Relaxed point defects in Er2ZnSe4 (R-3m)

Each is one defect in a periodic cell, named by the atoms that it adds and removes. Nearby atoms may have rearranged, and its site needn't be the most stable one. Unless it was free, the lattice is the bulk crystal's, which may come from another functional.

One Se vacancy (Er36Se71Zn18), relaxed in r2SCAN:
125
Lattice="0 13.9797 0 12.1068 -20.9695 0 -4.0356 -2.3299 -19.6499" pbc="T T T"
Er 4.024 -9.315 -19.635
Er -0.09 -2.292 -19.619
Er -2.009 1.16 -19.551
Er 1.94 1.223 -19.619
Er -2.028 8.162 -19.635
Se 8.04 -18.621 -18.039
Se 6.092 -15.12 -18.033
Se 4.007 -11.678 -18.04
Se 8.042 -11.731 -18.026
Se 2.074 -8.089 -18.026
Se 5.969 -8.109 -18.017
Se 4.034 -4.706 -18.033
Se 0.01 -4.621 -18.04
Se -1.95 -1.129 -17.982
Se 0.003 2.254 -17.983
Se -2.1 5.875 -18.017
Zn 0.652 -0.377 -17.277
Zn 8.048 -13.977 -16.999
Zn 4.022 -6.971 -16.998
Er 8.097 -9.306 -16.545
Er 0.001 4.631 -16.545
Er 4.161 -2.402 -16.425
Zn 8.119 -18.667 -15.563
Zn 4.051 -11.631 -15.551
Zn -0.008 -4.683 -15.551
Se 1.978 -10.442 -14.792
Se 6.119 -10.447 -14.782
Se 8.062 -7.058 -14.785
Se 2.089 -3.456 -14.822
Se 4.036 -0.082 -14.823
Se -1.964 3.536 -14.785
Se 0 6.914 -14.783
Se -2.075 10.498 -14.793
Se 6.023 -3.478 -14.738
Se 0.035 -0.021 -14.743
Se 8.06 -13.984 -14.6
Se 4.034 -6.979 -14.6
Er -1.969 -1.154 -13.173
Er 0.014 2.281 -13.174
Er 6.041 -15.123 -13.069
Er 8.079 -11.636 -13.103
Er 2.01 -8.169 -13.103
Er 6.064 -8.157 -13.101
Er 4.01 -4.661 -13.069
Er 1.993 -1.151 -13.143
Er -2.011 5.817 -13.101
Se 8.111 -9.296 -11.606
Se 4.007 -2.314 -11.587
Se -0.001 4.613 -11.607
Se 0.004 -2.288 -11.468
Se -1.97 1.137 -11.486
Se 1.983 1.14 -11.469
Se 8.062 -16.262 -11.448
Se 6.094 -12.822 -11.444
Se 4.04 -9.269 -11.446
Se 2.044 -5.857 -11.442
Se 6.006 -5.841 -11.447
Se -2.058 8.127 -11.447
Zn 8.072 -13.978 -10.461
Zn 4.034 -6.991 -10.458
Zn 0 -0.001 -10.483
Er 8.082 -18.647 -9.833
Er 4.021 2.333 -9.826
Er -0.01 9.332 -9.823
Zn 8.068 -9.314 -9.206
Zn 4.031 -2.328 -9.187
Zn -0.007 4.661 -9.208
Se 10.123 -17.446 -8.204
Se 6.091 -10.452 -8.208
Se 10.04 -10.458 -8.198
Se 8.065 -7.035 -8.199
Se 2.053 -3.467 -8.192
Se 6.01 -3.469 -8.2
Se 4.028 -0.042 -8.198
Se 1.97 3.523 -8.203
Se -0.009 6.941 -8.207
Se 8.064 -13.975 -8.062
Se 4.031 -6.982 -8.059
Se -0.007 0 -8.074
Er -0.005 2.33 -6.554
Er 10.081 -15.14 -6.546
Er 8.058 -11.646 -6.547
Er 6.044 -8.153 -6.542
Er 10.085 -8.152 -6.546
Er 4.034 -4.653 -6.541
Er 2.009 -1.156 -6.543
Er 6.046 -1.159 -6.547
Er 2.011 5.83 -6.549
Se 8.064 -9.32 -5.025
Se 4.031 -2.319 -5.023
Se -0.007 4.661 -5.039
Se 10.135 -19.829 -4.872
Se 8.059 -16.238 -4.861
Se 6.1 -12.842 -4.864
Se 10.02 -12.839 -4.863
Se 4.025 -9.247 -4.861
Se 2.062 -5.851 -4.87
Se 5.985 -5.859 -4.859
Se -0.007 -2.252 -4.861
Se 1.949 1.138 -4.861
Zn 8.058 -4.656 -4.091
Zn 4.025 2.336 -4.074
Zn -0.01 9.329 -4.091
Er 8.063 -13.974 -3.131
Er 4.008 -6.979 -3.127
Er -0.024 0.019 -3.128
Zn 8.032 -9.351 -2.62
Zn 4.044 -2.28 -2.619
Zn 0.011 4.652 -2.635
Se 10.152 -15.181 -1.632
Se 8.002 -11.603 -1.558
Se 6.093 -8.191 -1.609
Se 9.995 -8.204 -1.628
Se 8.057 -4.66 -1.598
Se 4.032 -4.554 -1.628
Se 2.068 -1.181 -1.609
Se 5.979 -1.127 -1.557
Se 4.023 2.337 -1.575
Se 0.017 2.408 -1.604
Se 1.958 5.77 -1.605
Se -0.008 9.332 -1.598
Er 10.091 -17.478 -0.013
Er 10.063 -10.489 -0.003
Er 6.044 -3.47 -0.003
Er 0.004 6.99 -0.014
